Relaxed crystal structures

AgGa (Pnma), relaxed in r2SCAN:
{"group": "Pnma", "cell": {"a": 5.483, "b": 4.539, "c": 5.615}, "sites": [["Ag", "4c", 0.0311, 0.25, 0.1532], ["Ga", "4c", 0.1231, 0.25, 0.6302]]}

AuIn (Pnma), relaxed in r2SCAN:
{"group": "Pnma", "cell": {"a": 6.934, "b": 3.937, "c": 6.231}, "sites": [["Au", "4c", 0.0188, 0.25, 0.1751], ["In", "4c", 0.182, 0.25, 0.5922]]}

AuGa (Pnma), relaxed in PBEsol:
{"group": "Pnma", "cell": {"a": 6.134, "b": 3.59, "c": 6.313}, "sites": [["Au", "4c", 0.0077, 0.25, 0.1853], ["Ga", "4c", 0.177, 0.25, 0.5746]]}

CuIn (Pnma), relaxed in r2SCAN:
{"group": "Pnma", "cell": {"a": 6.211, "b": 4.171, "c": 5.357}, "sites": [["Cu", "4c", 0.0311, 0.25, 0.133], ["In", "4c", 0.1604, 0.25, 0.6276]]}

CuGa (Pnma), relaxed in r2SCAN:
{"group": "Pnma", "cell": {"a": 5.273, "b": 4.029, "c": 5.176}, "sites": [["Cu", "4c", 0.0313, 0.25, 0.154], ["Ga", "4c", 0.1513, 0.25, 0.6319]]}
